Relaxed structures from a DFT study of an O vacancy near the interface of amorphous HfO2 on amorphous InGaZnO4

They can include metastable forms and reference structures, such as a clean host or a free molecule. Learned potentials proposed many of the starting structures, and made any amorphous part.

A reaction's end (Ga20HHf40In20O159Zn20, charge +1), relaxed in HSE06:
260
Lattice="11 0 0 0 11 0 0 0 26.3517" pbc="T T T"
O 7.906 1.094 0.059
O 6.036 8.433 0.129
In 1.713 9.339 0.235
O 4.383 5.699 0.409
O 5.212 0.121 0.461
Ga 0.831 4.358 0.699
O 3.405 8.271 0.666
O 10.339 5.594 0.827
In 9.59 2.109 0.9
Zn 5.219 2.058 0.991
O 0.175 7.947 1.197
O 7.678 9.793 1.516
Zn 6.933 7.466 1.576
O 7.14 5.405 1.722
In 4.849 9.582 1.764
In 1.881 1.05 1.858
In 9.701 9.508 1.902
O 0.768 10.269 1.889
Zn 7.269 0.615 2.031
O 0.742 2.846 1.965
O 1.796 5.403 1.984
Ga 8.986 5.503 2.145
In 3.623 6.578 2.116
O 3.62 2.194 2.178
O 6.57 2.417 2.387
O 8.689 7.401 2.405
O 9.216 3.682 2.609
Ga 0.662 6.81 2.578
O 9.253 0.904 2.689
O 5.276 7.761 2.767
O 3.248 10.507 2.764
Zn 2.907 3.81 2.884
Zn 6.151 4.198 2.981
O 2.038 7.807 3.264
O 5.853 10.869 3.372
O 4.449 4.902 3.504
Ga 1.768 9.655 3.57
Zn 4.282 1.019 3.662
O 10.42 5.927 3.651
Zn 8.169 2.442 3.817
In 0.048 3.839 3.757
O 10.216 9.26 3.962
O 1.233 0.595 4.074
In 10.212 0.323 4.597
O 1.92 3.985 4.567
In 9.021 7.563 4.562
In 5.717 7.277 4.709
Ga 6.838 10.408 4.815
O 7.379 6.036 4.88
O 6.787 3.257 4.994
O 7.231 8.676 4.96
O 10.206 2.613 5.174
O 8.208 0.628 5.253
O 3.826 6.657 5.28
O 3.776 1.849 5.378
O 2.362 9.563 5.396
In 3.552 4.609 5.629
In 2.057 0.667 6.009
Zn 5.535 2.087 6.056
Ga 7.111 4.684 6.093
Ga 2.975 8.009 6.142
O 5.957 0.069 6.299
O 9.827 7.462 6.494
O 0.058 10.693 6.5
O 4.713 8.477 6.792
Ga 10.692 3.046 6.896
O 5.457 4.947 6.938
Zn 0.261 8.761 6.878
Ga 7.852 0.902 7.094
O 1.716 7.451 7.306
O 8.352 4.775 7.441
Ga 4.786 10.195 7.424
O 1.099 1.916 7.502
O 0.054 4.75 7.478
H 3.343 10.907 7.537
Ga 9.698 6.034 7.593
O 6.622 2.179 7.679
O 3.011 4.371 7.664
Zn 5.505 6.944 7.686
O 9.327 2.089 7.763
O 8.527 10.538 8.105
Zn 1.672 5.721 8.217
In 10.52 0.392 8.473
O 7.152 7.263 8.617
Ga 4.715 4.355 8.744
Zn 2.231 2.826 8.78
O 0.44 9.449 8.869
In 7.972 3.301 8.972
O 5.671 10.355 8.991
O 4.561 6.202 9.205
In 7.447 9.189 9.22
O 4.158 2.634 9.29
Zn 5.604 1.297 9.432
O 10.097 6.658 9.358
O 6.321 4.394 9.911
O 3.598 8.716 9.987
Ga 1.974 9.539 10.024
Ga 10.571 8.327 10.079
O 2.068 5.718 10.187
O 7.258 1.81 10.312
O 2.097 0.272 10.36
O 10.126 0.924 10.42
In 6.421 6.505 10.5
Ga 3.386 6.925 10.489
O 1.517 2.837 10.612
O 9.053 3.892 10.658
O 9.054 9.128 10.683
Ga 9.618 5.622 10.829
O 6.377 8.698 11.018
O 1.139 8.215 11.07
Ga 4.857 9.792 11.068
O 4.97 0.62 11.234
In 3.32 1.824 11.344
In 8.41 0.518 11.418
Ga 1.7 4.418 11.544
Zn 0.639 0.648 11.617
O 8.189 6.42 11.632
Zn 6.778 3.218 11.684
O 10.977 5.151 11.939
O 4.666 6.635 11.851
O 3.508 3.912 11.96
In 9.783 3.214 12.541
O 0.133 10.004 12.639
In 8.54 8.447 12.666
O 4.129 9.359 12.727
Ga 4.492 5.105 12.844
O 7.961 2.095 12.91
Ga 0.943 8.395 13.02
O 6.197 4.415 13.119
O 7.97 10.469 13.1
O 2.651 1.069 13.213
O 10.853 1.632 13.198
O 1.954 6.781 13.404
O 10.334 7.465 13.352
Zn 5.444 8.196 13.419
O 1.295 3.951 13.533
Zn 7.706 5.748 13.687
O 7.139 7.572 13.828
O 9.387 4.623 14.001
Hf 0.248 5.712 14.099
Zn 3.267 10.377 14.094
Zn 10.344 10.817 14.087
Hf 1.538 2.183 14.44
O 4.242 5.513 14.639
Hf 7.456 0.973 14.679
O 1.81 8.902 14.736
O 5.709 2.269 15.125
Hf 2.967 7.169 15.214
O 4.697 8.212 15.289
Hf 5.626 4.245 15.424
O 0.729 0.371 15.536
O 9.016 10.942 15.459
O 7.314 5.188 15.642
O 8.522 2.399 15.717
O 2.974 2.672 15.828
O 1.659 5.682 15.791
O 6.113 10.841 15.752
O 0.204 2.847 15.902
O 10.221 6.04 15.885
O 3.373 10.762 16.002
Hf 9.166 4.328 16.188
Hf 4.553 1.261 16.542
Hf 10.086 1.242 16.614
Hf 5.826 9.036 16.748
Hf 1.318 9.756 16.714
O 7.519 8.086 16.932
O 2.401 7.876 17.101
O 10.809 8.287 17.132
O 5.38 4.324 17.355
Hf 0.601 6.431 17.415
Hf 1.782 3.378 17.451
O 10.876 4.355 17.637
O 10.494 10.636 17.829
O 5.087 7.43 17.906
O 8.297 4.675 17.954
O 5.87 1.497 18.058
Hf 9.049 8.793 18.136
Hf 6.739 6.142 18.181
O 9.336 2.017 18.315
O 3.478 2.297 18.256
O 2.296 10.283 18.33
O 2.099 5.173 18.524
O 5.112 9.946 18.495
O 1.036 1.972 18.58
O 7.978 10.436 18.59
Hf 3.551 8.526 19.003
Hf 5.22 3.232 19.158
O 8.12 7.229 19.205
Hf 9.827 3.82 19.3
O 10.593 6.153 19.304
Hf 9.664 0.447 19.649
Hf 6.318 0.27 19.748
Hf 2.555 0.864 19.668
O 5.834 5.323 19.717
O 1.676 7.798 19.676
O 9.989 8.958 19.976
O 6.84 2.537 20.184
Hf 1.383 5.792 20.347
O 4.557 1.294 20.368
O 8.634 4.816 20.532
O 0.52 0.195 20.6
O 2.989 9.948 20.609
O 0.435 4.051 20.697
O 4.267 7.63 20.656
O 9.703 2.235 20.755
O 4.164 3.85 20.783
O 8.11 0.198 20.943
Hf 9.264 6.727 20.897
Hf 0.804 9.145 21.029
O 2.269 2.018 21.371
O 5.989 9.941 21.443
Hf 4.676 5.742 21.583
Hf 7.541 3.581 21.743
O 0.172 7.041 21.734
Hf 0.381 2.267 21.866
O 7.923 7.853 21.874
O 2.55 5.947 21.963
Hf 4.185 9.245 22.239
Hf 4.127 2.353 22.302
O 6.51 5.236 22.289
Hf 7.898 9.8 22.399
O 2.08 8.702 22.602
O 10.079 9.566 22.58
O 4.034 0.252 22.839
O 6.164 2.46 22.886
O 8.951 5.645 22.854
O 5.077 7.409 23.086
O 8.726 2.902 23.246
O 4.144 4.304 23.192
Hf 1.541 6.965 23.422
O 0.593 0.84 23.451
O 0.408 3.416 23.519
Hf 7.262 6.744 23.559
O 8.521 0.12 24.034
O 7.238 8.787 24.122
O 3.255 2.149 24.301
Hf 9.677 4.447 24.341
Hf 10.406 10.424 24.37
O 3.98 9.293 24.502
O 6.134 0.336 24.57
Hf 7.32 2.026 24.564
O 0.111 6.035 24.585
O 2.962 6.351 24.689
Hf 4.139 0.265 24.856
O 5.907 5.887 24.888
O 0.631 8.643 24.911
Hf 1.193 2.085 24.983
Hf 3.961 4.356 25.145
O 8.515 6.418 25.24
Hf 4.584 7.441 25.275
O 8.183 3.675 25.55
O 5.535 3.099 25.734
Hf 7.296 10.046 25.778
O 10.837 0.795 25.942
O 10.705 3.326 25.917
Hf 10.181 7.288 25.855
O 9.323 9.257 25.903
O 2.219 3.723 25.997
O 2.397 0.382 26.117
Zn 6.761 4.799 26.266

A reaction's end (Ga20HHf40In20O159Zn20, charge +1), relaxed in HSE06:
260
Lattice="11 0 0 0 11 0 0 0 26.3517" pbc="T T T"
O 7.987 1.121 0.027
O 6.039 8.496 0.133
In 1.674 9.387 0.281
O 4.356 5.782 0.378
O 5.127 0.214 0.493
Ga 0.813 4.325 0.709
O 3.396 8.349 0.657
O 10.337 5.608 0.788
In 9.69 2.045 0.932
Zn 5.115 2.126 1.051
O 0.126 7.979 1.215
O 7.771 9.848 1.442
Zn 6.857 7.464 1.578
O 7.143 5.449 1.666
In 4.802 9.654 1.783
Zn 7.242 0.69 1.894
In 1.927 1.033 2.016
O 0.686 2.772 1.967
O 1.758 5.385 1.957
In 9.694 9.465 1.978
O 0.766 10.277 2.006
Ga 8.98 5.545 2.1
In 3.582 6.623 2.076
O 3.601 2.211 2.332
O 6.562 2.535 2.319
O 8.627 7.447 2.395
O 9.221 3.724 2.547
Ga 0.641 6.786 2.568
O 9.208 0.985 2.741
O 5.227 7.825 2.778
Zn 6.098 4.303 2.948
Zn 2.922 3.877 2.983
O 3.269 10.466 3.019
O 2.044 7.79 3.185
O 5.926 10.939 3.166
O 4.429 5.081 3.419
O 10.343 5.959 3.605
Zn 8.093 2.526 3.676
In 10.977 3.869 3.747
Ga 1.714 9.597 3.672
Zn 4.329 1.039 3.855
O 10.052 9.328 4.072
O 1.28 0.528 4.251
O 1.796 4.149 4.547
In 8.805 7.592 4.531
In 10.178 0.461 4.583
In 5.466 7.322 4.745
Ga 6.757 10.459 4.712
O 6.86 3.361 4.926
O 7.192 6.132 4.879
O 7.055 8.726 5.002
O 10.195 2.654 5.22
O 8.119 0.61 5.299
O 3.847 2.389 5.35
O 3.648 6.494 5.516
O 1.678 9.066 5.531
O 5.4 0.236 5.678
In 3.46 4.424 5.727
Zn 5.629 2.214 5.968
Ga 7.059 4.761 6.074
In 2.032 0.537 6.254
Ga 2.771 7.858 6.33
O 9.772 7.39 6.376
Zn 10.898 8.956 6.494
O 10.882 10.926 6.519
O 4.525 8.551 6.587
Ga 10.727 3.072 6.929
O 5.437 4.915 6.98
Ga 4.365 10.41 6.965
Ga 8.026 1.007 7.088
O 8.321 4.739 7.396
O 0.065 4.802 7.485
Ga 9.638 6.006 7.525
O 1.081 1.978 7.63
O 6.642 2.119 7.619
Zn 5.323 7.034 7.613
O 2.971 4.355 7.793
O 9.356 2.16 7.859
O 1.987 7.549 7.975
O 8.457 10.649 8.209
Zn 1.626 5.642 8.385
O 5.486 10.466 8.392
O 7.027 7.356 8.466
O 10.948 9.234 8.542
In 10.557 0.383 8.556
Ga 4.739 4.396 8.732
Zn 2.31 2.78 8.858
In 7.879 3.286 8.966
In 7.115 9.329 8.983
Zn 5.489 1.202 9.22
O 4.544 6.23 9.193
O 9.803 6.54 9.314
O 4.218 2.708 9.406
Ga 1.691 8.877 9.365
O 1.751 10.775 9.63
H 2.682 0.033 9.802
O 6.349 4.46 9.885
Ga 10.109 8.296 9.867
O 2.082 5.529 10.32
O 3.275 8.532 10.293
O 7.017 1.727 10.352
In 6.441 6.599 10.393
O 10.12 0.923 10.49
O 4.254 0.312 10.636
Ga 3.406 6.733 10.574
O 8.79 9.225 10.68
O 1.668 2.57 10.787
O 8.883 3.81 10.761
Ga 9.541 5.534 10.848
O 0.694 8.046 10.765
O 6.151 8.784 10.767
Ga 4.552 9.595 11.151
In 8.323 0.435 11.329
Zn 0.787 0.724 11.462
In 3.629 2.002 11.517
O 8.163 6.464 11.614
Zn 6.915 3.29 11.661
Ga 1.699 4.286 11.665
O 4.769 6.633 11.838
O 10.928 5.021 11.909
O 3.584 3.974 12.057
In 9.8 3.126 12.612
Ga 0.95 8.306 12.628
O 0.685 10.095 12.582
In 8.528 8.453 12.671
O 8.012 2.021 12.875
Ga 4.619 5.176 12.892
O 4.282 9.452 12.931
O 6.268 4.385 13.14
O 7.813 10.425 13.053
O 0.043 1.639 13.185
O 2.907 1.163 13.284
O 1.965 6.874 13.28
O 10.356 7.551 13.293
O 1.359 4.015 13.565
Zn 7.72 5.721 13.706
Zn 5.597 8.38 13.667
O 7.206 7.551 13.879
O 9.425 4.627 13.995
Zn 10.7 10.774 14.015
Hf 0.248 5.78 14.08
Zn 3.195 10.395 14.194
Hf 1.67 2.227 14.464
Hf 7.551 0.908 14.646
O 4.303 5.567 14.659
O 1.883 8.931 14.85
O 5.798 2.256 15.12
Hf 2.994 7.265 15.212
O 9.229 10.936 15.247
O 4.761 8.234 15.436
O 0.905 0.394 15.537
Hf 5.625 4.224 15.457
O 7.334 5.139 15.64
O 8.631 2.367 15.663
O 1.663 5.784 15.694
O 3.101 2.756 15.844
O 6.252 10.818 15.79
O 0.334 2.834 15.911
O 10.232 6.037 15.865
O 3.486 10.795 16.084
Hf 9.19 4.314 16.185
Hf 10.187 1.225 16.541
Hf 4.659 1.279 16.568
Hf 1.371 9.728 16.76
O 7.571 8.013 16.949
Hf 5.92 9.061 16.865
O 2.46 7.838 17.15
O 10.859 8.257 17.142
O 5.426 4.31 17.387
Hf 0.646 6.411 17.4
Hf 1.853 3.354 17.486
O 10.924 4.346 17.617
O 10.557 10.621 17.753
O 8.337 4.646 17.944
O 5.165 7.441 17.994
O 5.958 1.5 18.089
Hf 9.096 8.741 18.143
O 9.405 1.975 18.246
Hf 6.779 6.126 18.208
O 3.545 2.273 18.27
O 2.342 10.257 18.374
O 2.139 5.167 18.506
O 8.004 10.38 18.531
O 1.097 1.966 18.612
O 5.16 9.96 18.568
Hf 3.599 8.517 19.047
Hf 5.278 3.225 19.203
O 8.171 7.206 19.235
Hf 9.879 3.756 19.272
O 10.636 6.169 19.287
Hf 9.749 0.398 19.603
Hf 2.625 0.848 19.696
O 5.881 5.305 19.745
O 1.728 7.794 19.707
Hf 6.382 0.273 19.77
O 10.05 9.048 19.938
O 6.901 2.544 20.224
Hf 1.414 5.789 20.344
O 4.623 1.301 20.392
O 8.678 4.76 20.488
O 0.595 0.186 20.593
O 3.056 9.952 20.64
O 9.796 2.176 20.689
O 0.458 4.05 20.692
O 4.306 7.62 20.691
O 4.192 3.847 20.8
O 8.184 0.16 20.895
Hf 9.303 6.645 20.906
Hf 0.847 9.151 21.036
O 2.317 2.013 21.387
O 6.053 9.937 21.459
Hf 4.689 5.739 21.606
O 0.193 7.025 21.723
Hf 7.586 3.614 21.776
Hf 0.423 2.251 21.871
O 8.001 7.818 21.874
O 2.569 5.936 21.963
Hf 4.167 2.352 22.335
O 6.52 5.244 22.305
Hf 4.232 9.266 22.275
Hf 7.957 9.768 22.362
O 2.115 8.707 22.606
O 10.15 9.544 22.553
O 8.948 5.554 22.808
O 4.112 0.272 22.858
O 6.219 2.472 22.911
O 5.099 7.417 23.102
O 8.84 2.832 23.176
O 4.165 4.299 23.216
Hf 1.567 6.971 23.416
O 0.641 0.827 23.451
O 0.468 3.402 23.525
Hf 7.276 6.738 23.566
O 8.562 0.106 23.985
O 7.248 8.786 24.083
O 3.258 2.127 24.315
Hf 9.724 4.42 24.308
Hf 10.457 10.394 24.347
Hf 7.43 1.967 24.507
O 0.129 6.028 24.546
O 4.006 9.322 24.497
O 6.172 0.34 24.623
O 2.978 6.377 24.675
Hf 4.167 0.281 24.904
O 5.938 5.931 24.914
O 0.683 8.639 24.918
Hf 1.226 2.057 25.005
Hf 3.939 4.393 25.17
O 8.558 6.44 25.18
Hf 4.602 7.47 25.281
O 8.143 3.703 25.397
Hf 7.368 10.015 25.745
O 5.457 3.173 25.816
Hf 10.209 7.289 25.821
O 9.347 9.224 25.798
O 10.868 0.733 25.935
O 10.694 3.297 25.911
O 2.212 3.714 26.011
O 2.411 0.399 26.193
Zn 6.746 4.742 26.251
